Relaxed structures from a DFT study of an adatom of In on free-standing monolayer 2H-WSe2

They can include metastable forms and reference structures, such as a clean host or a free molecule. Learned potentials proposed many of the starting structures, and made any amorphous part.

A slab (InSe72W36, net moment 1 μB), relaxed in r2SCAN+rVV10:
109
Lattice="19.7951 0 0 -9.8975 17.143 0 0 0 19" pbc="T T F"
Se 0.003 1.899 6.634
Se 3.3 1.903 6.631
Se 6.599 1.905 6.627
Se 9.897 1.905 6.627
Se 13.196 1.905 6.629
Se 16.492 1.906 6.626
Se -1.648 4.76 6.632
Se 1.651 4.761 6.629
Se 4.95 4.761 6.629
Se 8.248 4.761 6.627
Se 11.547 4.762 6.625
Se 14.847 4.763 6.627
Se -3.298 7.62 6.628
Se 0.002 7.62 6.63
Se 3.301 7.621 6.631
Se 6.598 7.619 6.629
Se 9.897 7.618 6.629
Se 13.198 7.619 6.627
Se -4.95 10.479 6.632
Se -1.648 10.477 6.63
Se 1.653 10.478 6.631
Se 4.953 10.478 6.635
Se 8.244 10.479 6.633
Se 11.546 10.472 6.626
Se -6.602 13.338 6.634
Se -3.299 13.335 6.629
Se 0.003 13.334 6.631
Se 3.303 13.336 6.635
Se 6.6 13.334 6.623
Se 9.898 13.334 6.647
Se -8.239 16.196 6.606
Se -4.95 16.192 6.631
Se -1.65 16.192 6.629
Se 1.649 16.191 6.629
Se 4.949 16.186 6.633
Se 8.249 16.191 6.647
W 6.599 0.003 8.294
W 9.898 0.001 8.294
W 13.194 0 8.296
W 16.48 0.013 8.296
W 1.652 2.858 8.295
W 4.952 2.856 8.294
W 8.248 2.857 8.293
W 11.546 2.859 8.292
W 14.845 2.86 8.293
W 18.139 2.852 8.296
W -3.299 5.716 8.293
W 0.003 5.715 8.294
W 3.3 5.713 8.295
W 6.6 5.714 8.294
W 9.899 5.712 8.292
W 13.196 5.714 8.292
W -4.947 8.571 8.293
W -1.649 8.572 8.294
W 1.65 8.574 8.296
W 4.952 8.57 8.297
W 8.247 8.569 8.296
W 11.549 8.569 8.293
W -3.297 11.431 8.294
W 0.003 11.428 8.296
W 3.301 11.429 8.299
W 6.599 11.441 8.302
W 9.901 11.408 8.296
W 13.189 11.425 8.296
W -8.24 14.326 8.294
W -4.946 14.288 8.295
W -1.65 14.287 8.295
W 1.65 14.29 8.297
W 4.96 14.28 8.302
W 8.227 14.274 8.306
W -9.859 17.129 8.294
W -6.607 17.138 8.297
Se 0.005 1.901 9.956
Se 3.302 1.905 9.96
Se 6.6 1.906 9.96
Se 9.897 1.906 9.959
Se 13.194 1.909 9.959
Se 16.488 1.914 9.964
Se -1.649 4.762 9.957
Se 1.651 4.762 9.961
Se 4.951 4.761 9.959
Se 8.249 4.76 9.959
Se 11.547 4.762 9.958
Se 14.845 4.765 9.958
Se -3.298 7.619 9.96
Se 0 7.62 9.96
Se 3.3 7.619 9.96
Se 6.599 7.616 9.962
Se 9.9 7.615 9.959
Se 13.198 7.616 9.958
Se -4.948 10.477 9.957
Se -1.649 10.476 9.96
Se 1.651 10.477 9.963
Se 4.949 10.474 9.965
Se 8.247 10.471 9.965
Se 11.551 10.465 9.964
Se -6.599 13.339 9.956
Se -3.298 13.334 9.961
Se 0 13.334 9.96
Se 3.297 13.334 9.965
Se 6.595 13.331 9.988
Se 9.912 13.324 9.959
Se -8.244 16.193 9.993
Se -4.947 16.192 9.96
Se -1.649 16.192 9.959
Se 1.647 16.193 9.961
Se 4.944 16.192 9.965
Se 8.247 16.208 9.959
In 8.802 14.605 12.394

A slab (InSe72W36, net moment 1 μB), relaxed in r2SCAN+rVV10:
109
Lattice="19.7951 0 0 -9.8975 17.143 0 0 0 19" pbc="T T F"
Se -0.004 1.902 6.648
Se 3.303 1.907 6.608
Se 6.592 1.903 6.633
Se 9.892 1.903 6.629
Se 13.191 1.902 6.629
Se 16.492 1.897 6.633
Se -1.658 4.76 6.627
Se 1.647 4.752 6.635
Se 4.944 4.756 6.633
Se 8.243 4.759 6.628
Se 11.541 4.759 6.627
Se 14.84 4.758 6.628
Se -3.304 7.617 6.627
Se -0.003 7.613 6.631
Se 3.295 7.615 6.629
Se 6.594 7.615 6.629
Se 9.892 7.615 6.627
Se 13.191 7.616 6.624
Se -4.952 10.473 6.626
Se -1.653 10.474 6.627
Se 1.646 10.474 6.629
Se 4.945 10.475 6.631
Se 8.243 10.473 6.628
Se 11.542 10.473 6.627
Se -6.604 13.327 6.626
Se -3.305 13.334 6.631
Se -0.004 13.331 6.629
Se 3.298 13.333 6.63
Se 6.597 13.333 6.634
Se 9.889 13.334 6.632
Se -8.252 16.189 6.647
Se -4.958 16.193 6.634
Se -1.655 16.189 6.629
Se 1.647 16.188 6.631
Se 4.948 16.19 6.635
Se 8.244 16.189 6.622
W 3.301 0.037 8.295
W 6.596 -0.002 8.296
W 13.192 0.001 8.296
W 1.684 2.84 8.296
W 4.935 2.849 8.299
W 8.244 2.857 8.295
W 11.542 2.855 8.294
W 14.839 2.854 8.296
W 18.123 2.867 8.296
W -0.011 5.706 8.296
W 3.296 5.712 8.296
W 6.597 5.711 8.295
W 9.892 5.711 8.293
W 13.19 5.713 8.292
W 16.49 5.713 8.293
W -1.654 8.57 8.293
W 1.648 8.569 8.294
W 4.944 8.567 8.294
W 8.244 8.568 8.293
W 11.543 8.566 8.291
W 14.84 8.568 8.291
W -3.302 11.425 8.293
W -0.005 11.426 8.294
W 3.295 11.428 8.295
W 6.597 11.424 8.296
W 9.891 11.423 8.294
W 13.193 11.424 8.292
W -4.961 14.28 8.295
W -1.653 14.285 8.294
W 1.647 14.282 8.295
W 4.945 14.283 8.298
W 8.244 14.296 8.3
W 11.546 14.262 8.295
W -0.005 17.141 8.295
W 6.605 17.135 8.301
W 9.869 17.126 8.306
Se -0.007 1.918 9.959
Se 3.298 1.904 9.995
Se 6.595 1.903 9.961
Se 9.893 1.904 9.959
Se 13.189 1.904 9.961
Se 16.485 1.903 9.966
Se -1.663 4.768 9.964
Se 1.649 4.755 9.958
Se 4.946 4.76 9.961
Se 8.245 4.76 9.961
Se 11.541 4.76 9.958
Se 14.838 4.763 9.958
Se -3.306 7.619 9.957
Se -0.004 7.616 9.957
Se 3.295 7.617 9.961
Se 6.595 7.616 9.959
Se 9.893 7.615 9.958
Se 13.191 7.616 9.957
Se -4.952 10.471 9.957
Se -1.654 10.474 9.959
Se 1.645 10.474 9.959
Se 4.945 10.473 9.959
Se 8.244 10.47 9.96
Se 11.544 10.469 9.958
Se -6.599 13.319 9.963
Se -3.304 13.331 9.957
Se -0.004 13.33 9.959
Se 3.295 13.331 9.962
Se 6.593 13.328 9.964
Se 9.891 13.325 9.964
Se -8.239 16.177 9.958
Se -4.955 16.193 9.957
Se -1.654 16.188 9.961
Se 1.645 16.188 9.96
Se 4.942 16.188 9.964
Se 8.239 16.185 9.99
In 0.54 0.303 12.392

A slab (InSe72W36, net moment 1 μB), relaxed in HSE06:
109
Lattice="19.7233 0 0 -9.8616 17.0809 0 0 0 19" pbc="T T F"
Se 0 1.891 6.592
Se 3.287 1.896 6.589
Se 6.574 1.898 6.585
Se 9.86 1.897 6.586
Se 13.148 1.896 6.588
Se 16.431 1.897 6.587
Se -1.644 4.741 6.59
Se 1.643 4.743 6.586
Se 4.93 4.744 6.587
Se 8.217 4.744 6.586
Se 11.504 4.744 6.585
Se 14.791 4.744 6.587
Se -3.288 7.591 6.587
Se 0 7.591 6.588
Se 3.288 7.592 6.589
Se 6.574 7.591 6.588
Se 9.86 7.591 6.588
Se 13.148 7.591 6.587
Se -4.934 10.44 6.59
Se -1.644 10.438 6.588
Se 1.645 10.439 6.588
Se 4.933 10.439 6.593
Se 8.215 10.441 6.593
Se 11.502 10.434 6.587
Se -6.58 13.289 6.592
Se -3.289 13.285 6.586
Se 0.001 13.285 6.589
Se 3.289 13.287 6.593
Se 6.571 13.283 6.578
Se 9.86 13.285 6.605
Se -8.21 16.137 6.564
Se -4.933 16.133 6.589
Se -1.645 16.132 6.587
Se 1.643 16.131 6.588
Se 4.932 16.128 6.593
Se 8.217 16.131 6.605
W 6.574 0.002 8.248
W 9.861 0 8.248
W 1.645 2.847 8.249
W 4.933 2.846 8.248
W 8.217 2.846 8.248
W 11.503 2.847 8.248
W -3.288 5.694 8.249
W 0.001 5.693 8.249
W 3.286 5.692 8.249
W 6.574 5.693 8.248
W 9.861 5.691 8.248
W 13.147 5.692 8.248
W -4.931 8.539 8.249
W -1.645 8.539 8.249
W 1.643 8.542 8.249
W -3.287 11.389 8.249
W 0.001 11.386 8.249
W -4.93 14.234 8.249
W -1.645 14.234 8.249
W -8.213 14.274 8.247
W -9.825 17.065 8.247
W 13.145 -0.002 8.251
W 16.422 0.011 8.254
W 14.791 2.848 8.25
W 18.072 2.842 8.251
W 4.932 8.538 8.251
W 8.215 8.538 8.251
W 11.505 8.538 8.25
W 3.286 11.387 8.252
W 6.574 11.398 8.256
W 9.864 11.369 8.254
W 13.141 11.383 8.251
W 1.642 14.236 8.251
W 4.94 14.228 8.256
W 8.19 14.218 8.258
W -6.583 17.076 8.25
Se 0.003 1.891 9.906
Se 3.288 1.898 9.91
Se 6.574 1.898 9.91
Se 9.859 1.898 9.91
Se 13.145 1.899 9.911
Se 16.429 1.906 9.917
Se -1.644 4.744 9.91
Se 1.644 4.744 9.911
Se 4.931 4.743 9.91
Se 8.217 4.743 9.91
Se 11.504 4.744 9.91
Se 14.79 4.746 9.91
Se -3.288 7.591 9.911
Se -0.001 7.591 9.91
Se 3.286 7.59 9.91
Se 6.573 7.588 9.913
Se 9.861 7.588 9.911
Se 13.149 7.588 9.91
Se -4.932 10.439 9.91
Se -1.644 10.438 9.91
Se 1.643 10.438 9.913
Se 4.929 10.436 9.914
Se 8.215 10.434 9.917
Se 11.508 10.428 9.917
Se -6.579 13.291 9.906
Se -3.288 13.285 9.911
Se -0.001 13.285 9.91
Se 3.285 13.284 9.914
Se 6.57 13.283 9.939
Se 9.868 13.281 9.912
Se -8.216 16.133 9.942
Se -4.93 16.133 9.91
Se -1.645 16.133 9.909
Se 1.64 16.133 9.913
Se 4.925 16.131 9.917
Se 8.217 16.139 9.912
In 8.862 14.605 12.436

A slab (InSe72W36, charge -1), relaxed in r2SCAN+rVV10:
109
Lattice="19.7951 0 0 -9.8975 17.143 0 0 0 19" pbc="T T F"
Se 3.325 1.92 6.576
Se 9.891 1.904 6.748
Se 13.196 1.905 6.75
Se 16.499 1.901 6.745
Se -1.665 4.77 6.737
Se 8.248 4.762 6.742
Se 11.542 4.76 6.748
Se 14.841 4.761 6.748
Se -3.301 7.622 6.746
Se 0.002 7.617 6.743
Se 3.298 7.609 6.741
Se 6.594 7.614 6.748
Se 9.893 7.617 6.747
Se 13.193 7.618 6.746
Se -4.948 10.474 6.746
Se -1.649 10.477 6.746
Se 1.651 10.475 6.749
Se 8.247 10.476 6.75
Se 11.543 10.473 6.748
Se -6.599 13.318 6.737
Se -3.3 13.337 6.744
Se 0 13.336 6.749
Se 3.303 13.336 6.749
Se 9.895 13.339 6.745
Se -1.658 16.195 6.741
Se 8.264 16.201 6.746
Se 0.022 1.925 6.779
Se 6.577 1.916 6.76
Se 1.644 4.732 6.769
Se 4.947 4.738 6.759
Se 4.95 10.476 6.75
Se 6.604 13.338 6.756
Se -8.22 16.201 6.779
Se -4.977 16.202 6.768
Se 1.65 16.192 6.751
Se 4.956 16.194 6.756
W 6.599 0.005 8.408
W 13.197 0.003 8.415
W 16.512 0 8.42
W 3.3 0.193 8.402
W 1.817 2.761 8.402
W 4.848 2.8 8.41
W 8.25 2.871 8.412
W 11.544 2.855 8.413
W 14.848 2.853 8.415
W 18.108 2.893 8.412
W -0.039 5.719 8.411
W 3.303 5.713 8.408
W 6.611 5.709 8.412
W 9.893 5.712 8.412
W 13.19 5.715 8.412
W 16.49 5.717 8.411
W -1.646 8.573 8.411
W 1.655 8.566 8.41
W 4.942 8.566 8.412
W 8.245 8.57 8.413
W 11.544 8.567 8.412
W 14.843 8.57 8.41
W -3.296 11.432 8.411
W -0.001 11.428 8.411
W 3.3 11.431 8.413
W 6.601 11.428 8.415
W 9.895 11.433 8.415
W 13.196 11.424 8.411
W 11.559 14.237 8.412
W -4.965 14.251 8.411
W -1.652 14.294 8.41
W 1.652 14.285 8.413
W 4.95 14.287 8.417
W 8.256 14.3 8.42
W -0.008 17.14 8.412
W 9.89 17.139 8.422
Se 1.649 4.727 10.043
Se -4.979 16.209 10.044
Se 0.017 1.938 10.06
Se 6.578 1.91 10.067
Se 9.89 1.904 10.077
Se 13.194 1.906 10.078
Se 16.496 1.906 10.088
Se 4.943 4.742 10.068
Se -1.667 4.777 10.087
Se 8.247 4.762 10.083
Se 11.542 4.761 10.077
Se 14.84 4.765 10.077
Se -3.302 7.624 10.074
Se 0.003 7.618 10.078
Se 3.297 7.607 10.078
Se 6.593 7.614 10.076
Se 9.894 7.616 10.077
Se 13.194 7.618 10.076
Se -4.947 10.473 10.075
Se -1.65 10.477 10.076
Se 1.65 10.474 10.074
Se 4.948 10.473 10.076
Se 8.248 10.474 10.078
Se 11.546 10.471 10.077
Se -6.594 13.312 10.087
Se -3.299 13.337 10.077
Se -0.002 13.335 10.074
Se 3.3 13.334 10.08
Se 6.601 13.335 10.08
Se 9.898 13.333 10.088
Se -8.211 16.19 10.06
Se -1.661 16.195 10.078
Se 1.646 16.191 10.076
Se 4.951 16.193 10.08
Se 8.26 16.198 10.1
Se 3.278 1.893 10.263
In 1.038 0.6 12.424

A slab (InSe72W36, charge -1, net moment 2 μB), relaxed in r2SCAN+rVV10:
109
Lattice="19.7951 0 0 -9.8975 17.143 0 0 0 19" pbc="T T F"
Se 3.308 1.911 6.611
Se 9.897 1.906 6.643
Se 13.195 1.907 6.649
Se 16.492 1.902 6.641
Se -1.653 4.763 6.647
Se 1.652 4.761 6.648
Se 8.25 4.765 6.642
Se 11.548 4.764 6.645
Se 14.846 4.763 6.647
Se -3.299 7.623 6.648
Se 0 7.618 6.646
Se 3.298 7.621 6.649
Se 6.598 7.621 6.643
Se 9.899 7.621 6.646
Se 13.196 7.62 6.639
Se -4.947 10.478 6.647
Se -1.649 10.479 6.645
Se 1.65 10.479 6.648
Se 4.948 10.479 6.648
Se 8.247 10.477 6.648
Se 11.547 10.478 6.646
Se -6.602 13.333 6.647
Se -3.302 13.337 6.646
Se 0.001 13.336 6.649
Se 3.298 13.335 6.643
Se 9.892 13.335 6.641
Se -4.951 16.197 6.649
Se -1.651 16.192 6.648
Se 1.65 16.192 6.648
Se 8.245 16.191 6.633
Se 0.005 1.909 6.665
Se 6.598 1.911 6.652
Se 4.952 4.762 6.651
Se 6.601 13.338 6.655
Se -8.244 16.195 6.664
Se 4.953 16.194 6.654
W 6.598 0.002 8.31
W 9.899 0.005 8.31
W 13.194 0.002 8.311
W 16.511 0.005 8.314
W 3.314 0.053 8.307
W 1.704 2.849 8.307
W 4.927 2.848 8.31
W 8.257 2.866 8.309
W 11.541 2.859 8.309
W 14.849 2.857 8.311
W 18.117 2.862 8.308
W -3.301 5.717 8.309
W -0.001 5.715 8.311
W 3.3 5.715 8.31
W 6.608 5.72 8.309
W 9.895 5.715 8.308
W 13.196 5.722 8.308
W -1.644 8.577 8.31
W 1.644 8.573 8.311
W 4.953 8.573 8.31
W 8.244 8.568 8.309
W 11.553 8.57 8.308
W 14.837 8.569 8.308
W -6.598 11.428 8.309
W -3.294 11.433 8.31
W -0.003 11.429 8.311
W 3.299 11.436 8.311
W 6.597 11.428 8.311
W 9.897 11.433 8.31
W -4.951 14.287 8.311
W -1.654 14.285 8.311
W 1.654 14.286 8.311
W 4.938 14.283 8.312
W 8.258 14.299 8.313
W 11.535 14.263 8.309
W 9.867 17.126 8.313
Se 0.006 1.92 9.967
Se 3.3 1.907 10.015
Se 6.6 1.911 9.969
Se 9.897 1.907 9.976
Se 13.193 1.908 9.972
Se 16.488 1.906 9.984
Se -1.655 4.766 9.973
Se 1.655 4.76 9.971
Se 4.953 4.764 9.97
Se 8.25 4.765 9.975
Se 11.547 4.765 9.971
Se 14.844 4.766 9.972
Se -3.3 7.623 9.97
Se 0 7.619 9.975
Se 3.299 7.621 9.972
Se 6.599 7.62 9.975
Se 9.899 7.62 9.971
Se 13.195 7.62 9.977
Se -4.947 10.477 9.971
Se -1.649 10.479 9.976
Se 1.65 10.479 9.974
Se 4.948 10.478 9.973
Se 8.247 10.474 9.972
Se 11.548 10.475 9.972
Se -6.6 13.329 9.973
Se -3.301 13.336 9.975
Se 0.001 13.336 9.973
Se 3.297 13.334 9.98
Se 6.599 13.336 9.972
Se 9.893 13.329 9.984
Se -8.235 16.191 9.968
Se -4.951 16.199 9.971
Se -1.65 16.193 9.972
Se 1.649 16.192 9.974
Se 4.95 16.194 9.972
Se 8.243 16.19 9.998
In 0.662 0.388 12.389

A slab (InSe72W36, charge +1), relaxed in r2SCAN+rVV10:
109
Lattice="19.7951 0 0 -9.8975 17.143 0 0 0 19" pbc="T T F"
Se 0 1.901 6.703
Se 3.303 1.907 6.677
Se 6.599 1.906 6.669
Se 9.898 1.906 6.663
Se 13.197 1.906 6.668
Se 16.493 1.907 6.676
Se -1.651 4.758 6.676
Se 1.652 4.758 6.676
Se 4.951 4.761 6.669
Se 8.249 4.762 6.662
Se 11.547 4.762 6.662
Se 14.845 4.761 6.668
Se -3.3 7.618 6.665
Se 0.001 7.614 6.668
Se 3.301 7.618 6.665
Se 6.6 7.619 6.663
Se 9.898 7.619 6.662
Se 13.196 7.619 6.663
Se -4.95 10.476 6.665
Se -1.65 10.476 6.664
Se 1.651 10.476 6.664
Se 4.951 10.476 6.665
Se 8.25 10.476 6.669
Se 11.546 10.476 6.669
Se -6.602 13.333 6.676
Se -3.303 13.336 6.668
Se 0 13.334 6.664
Se 3.304 13.336 6.668
Se 6.604 13.333 6.676
Se 9.898 13.33 6.677
Se -8.251 16.193 6.703
Se -4.951 16.195 6.676
Se -1.65 16.192 6.665
Se 1.65 16.192 6.665
Se 4.951 16.194 6.675
Se 8.252 16.193 6.703
W 3.313 0.014 8.35
W 6.603 0.002 8.336
W 9.898 0.002 8.33
W 13.193 0.002 8.335
W 16.483 0.014 8.349
W 1.669 2.862 8.35
W 4.955 2.861 8.341
W 8.251 2.859 8.331
W 11.545 2.859 8.33
W 14.841 2.861 8.34
W 18.127 2.862 8.35
W 0.001 5.712 8.339
W 3.304 5.717 8.336
W 6.602 5.715 8.331
W 9.898 5.714 8.328
W 13.194 5.715 8.33
W 16.492 5.717 8.335
W -4.95 8.571 8.33
W -1.65 8.571 8.331
W 1.651 8.571 8.331
W 4.951 8.571 8.33
W 8.249 8.569 8.331
W 11.547 8.568 8.331
W -6.597 11.424 8.336
W -3.299 11.428 8.331
W 0.001 11.429 8.329
W 3.301 11.428 8.331
W 6.599 11.424 8.336
W 9.898 11.422 8.341
W -4.95 14.287 8.34
W -1.649 14.287 8.331
W 1.65 14.287 8.331
W 4.951 14.287 8.339
W 8.254 14.268 8.35
W 11.543 14.268 8.35
W 0 0 8.37
Se 0 1.94 10.011
Se 3.319 1.916 10.019
Se 6.609 1.908 10.001
Se 9.898 1.906 9.996
Se 13.187 1.908 10.001
Se 16.477 1.916 10.018
Se -1.657 4.776 10.006
Se 1.658 4.776 10.007
Se 4.957 4.77 10.001
Se 8.251 4.764 9.996
Se 11.545 4.763 9.996
Se 14.839 4.769 10.001
Se -3.301 7.624 9.998
Se 0.001 7.624 9.998
Se 3.302 7.624 9.998
Se 6.6 7.619 9.996
Se 9.898 7.616 9.996
Se 13.196 7.618 9.996
Se -4.945 10.472 9.998
Se -1.648 10.477 9.995
Se 1.649 10.477 9.995
Se 4.946 10.472 9.998
Se 8.246 10.466 10.001
Se 11.55 10.466 10.001
Se -6.589 13.319 10.007
Se -3.295 13.331 9.998
Se 0.001 13.332 9.995
Se 3.296 13.331 9.998
Se 6.591 13.32 10.007
Se 9.898 13.312 10.018
Se -8.217 16.173 10.011
Se -4.932 16.19 10.007
Se -1.644 16.19 9.998
Se 1.645 16.19 9.998
Se 4.933 16.19 10.006
Se 8.217 16.173 10.011
In 0 0.001 12.338

A slab (InSe72W36, charge +1), relaxed in r2SCAN+rVV10:
109
Lattice="19.7951 0 0 -9.8975 17.143 0 0 0 19" pbc="T T F"
Se 0.005 1.906 6.65
Se 3.302 1.907 6.631
Se 6.6 1.906 6.624
Se 9.898 1.906 6.624
Se 13.195 1.907 6.631
Se -1.65 4.76 6.637
Se 1.653 4.762 6.631
Se 4.95 4.763 6.625
Se 8.248 4.763 6.621
Se 11.546 4.763 6.625
Se 14.842 4.763 6.631
Se -3.3 7.615 6.629
Se 0.001 7.615 6.629
Se 3.3 7.619 6.624
Se 6.599 7.619 6.621
Se 9.897 7.619 6.621
Se 13.195 7.619 6.624
Se -4.949 10.476 6.624
Se -1.649 10.474 6.624
Se 1.651 10.476 6.624
Se 4.949 10.476 6.625
Se 8.247 10.475 6.625
Se 11.546 10.475 6.624
Se -6.6 13.334 6.629
Se -3.299 13.334 6.624
Se 0.002 13.334 6.624
Se 3.303 13.335 6.629
Se 6.6 13.331 6.631
Se 9.897 13.329 6.631
Se -8.248 16.191 6.637
Se -4.95 16.193 6.63
Se -1.649 16.192 6.624
Se 1.653 16.194 6.629
Se 4.952 16.192 6.638
Se 8.25 16.186 6.649
Se 16.493 1.907 6.65
W 3.3 0.003 8.3
W 6.601 0.002 8.291
W 9.897 0.002 8.291
W 13.198 0.004 8.3
W -1.648 2.866 8.308
W 1.668 2.867 8.302
W 4.955 2.859 8.294
W 8.249 2.86 8.289
W 11.543 2.859 8.294
W 14.83 2.868 8.302
W 0.003 5.713 8.3
W 3.304 5.718 8.294
W 6.6 5.716 8.289
W 9.896 5.716 8.289
W 13.192 5.718 8.294
W 16.492 5.713 8.3
W -1.649 8.571 8.292
W 1.652 8.571 8.291
W 4.95 8.571 8.289
W 8.247 8.57 8.289
W 11.545 8.57 8.289
W 14.844 8.571 8.291
W -3.299 11.428 8.289
W 0.001 11.428 8.289
W 3.3 11.428 8.291
W 6.598 11.424 8.294
W 9.898 11.422 8.294
W 13.196 11.426 8.291
W -4.948 14.285 8.292
W -1.649 14.286 8.289
W 1.651 14.287 8.293
W 4.952 14.284 8.3
W 8.249 14.266 8.302
W 11.547 14.283 8.3
W -9.888 17.138 8.309
W 6.592 17.138 8.309
Se 0.014 1.912 9.961
Se 3.316 1.908 9.965
Se 6.604 1.906 9.957
Se 9.893 1.906 9.957
Se 13.182 1.909 9.966
Se 16.484 1.912 9.962
Se -1.65 4.775 9.971
Se 1.661 4.774 9.965
Se 4.956 4.766 9.958
Se 8.248 4.764 9.955
Se 11.541 4.766 9.958
Se 14.835 4.774 9.966
Se -3.302 7.624 9.959
Se 0.002 7.624 9.959
Se 3.303 7.623 9.957
Se 6.599 7.619 9.955
Se 9.896 7.618 9.955
Se 13.193 7.623 9.957
Se -4.948 10.476 9.956
Se -1.649 10.477 9.955
Se 1.649 10.476 9.956
Se 4.947 10.472 9.957
Se 8.248 10.469 9.958
Se 11.549 10.471 9.957
Se -6.594 13.328 9.959
Se -3.297 13.332 9.955
Se 0 13.333 9.956
Se 3.296 13.33 9.96
Se 6.594 13.318 9.966
Se 9.903 13.317 9.965
Se -8.236 16.183 9.971
Se -4.942 16.19 9.959
Se -1.649 16.19 9.956
Se 1.645 16.19 9.959
Se 4.939 16.185 9.971
Se 8.249 16.175 9.962
In 18.151 0.955 12.379

A slab (InSe72W36, charge +1), relaxed in HSE06:
109
Lattice="19.7233 0 0 -9.8616 17.0809 0 0 0 19" pbc="T T F"
Se 3.29 1.899 6.643
Se 6.575 1.899 6.634
Se 9.862 1.898 6.629
Se 13.15 1.899 6.634
Se 16.434 1.899 6.643
Se -1.646 4.741 6.641
Se 1.646 4.741 6.641
Se 4.932 4.743 6.634
Se 8.219 4.744 6.628
Se 11.505 4.745 6.628
Se 14.792 4.744 6.634
Se -3.288 7.591 6.631
Se 0 7.588 6.634
Se 3.288 7.59 6.631
Se 6.575 7.59 6.629
Se 9.862 7.59 6.628
Se 13.148 7.591 6.629
Se -4.932 10.438 6.631
Se -1.644 10.438 6.63
Se 1.644 10.438 6.63
Se 4.931 10.438 6.631
Se 8.218 10.437 6.634
Se 11.504 10.437 6.634
Se -6.579 13.285 6.641
Se -3.291 13.288 6.634
Se 0 13.286 6.63
Se 3.291 13.287 6.634
Se 6.578 13.285 6.641
Se 9.861 13.281 6.643
Se -4.933 16.135 6.642
Se -1.644 16.133 6.631
Se 1.645 16.133 6.631
Se 4.934 16.135 6.642
Se 0 1.894 6.667
Se -8.221 16.133 6.667
Se 8.222 16.133 6.667
W 0 0 8.329
W 3.299 0.012 8.312
W 6.579 0.002 8.298
W 9.862 0.001 8.292
W 13.146 0.002 8.298
W 16.425 0.012 8.312
W 4.937 2.85 8.302
W 8.221 2.848 8.292
W 11.504 2.848 8.292
W 1.661 2.851 8.312
W 14.787 2.85 8.302
W 18.064 2.852 8.312
W 0 5.692 8.302
W 3.291 5.696 8.297
W 6.577 5.694 8.292
W 9.862 5.693 8.29
W 13.146 5.694 8.292
W 16.432 5.697 8.298
W -4.932 8.54 8.292
W -1.645 8.541 8.293
W 1.644 8.54 8.293
W 4.932 8.539 8.292
W 8.218 8.537 8.292
W 11.504 8.537 8.292
W -3.288 11.387 8.293
W 0 11.387 8.292
W 3.288 11.387 8.293
W 6.574 11.382 8.298
W 9.861 11.379 8.302
W 13.149 11.382 8.298
W -4.933 14.235 8.302
W -1.643 14.235 8.293
W 1.643 14.235 8.293
W 4.933 14.235 8.302
W 8.222 14.217 8.312
W 11.501 14.217 8.312
Se 0.001 1.929 9.969
Se 3.307 1.909 9.975
Se 6.585 1.901 9.959
Se 9.862 1.899 9.955
Se 13.139 1.901 9.959
Se 16.418 1.909 9.975
Se 8.221 4.746 9.954
Se 11.503 4.746 9.954
Se -1.651 4.759 9.965
Se 1.651 4.759 9.965
Se 4.939 4.752 9.959
Se 14.785 4.752 9.959
Se -3.289 7.597 9.956
Se 0 7.596 9.957
Se 3.289 7.596 9.956
Se 6.575 7.59 9.955
Se 9.862 7.588 9.954
Se 13.148 7.591 9.955
Se -4.928 10.434 9.956
Se -1.643 10.439 9.954
Se 1.643 10.439 9.954
Se 4.927 10.434 9.956
Se 8.215 10.427 9.959
Se 11.507 10.427 9.959
Se -6.566 13.271 9.965
Se -3.283 13.283 9.957
Se 0 13.284 9.954
Se 3.283 13.283 9.957
Se 6.566 13.271 9.965
Se 9.861 13.262 9.975
Se -8.191 16.116 9.97
Se -4.915 16.131 9.965
Se -1.638 16.131 9.957
Se 1.639 16.131 9.956
Se 4.916 16.131 9.965
Se 8.192 16.116 9.97
In 0.001 0.002 12.372
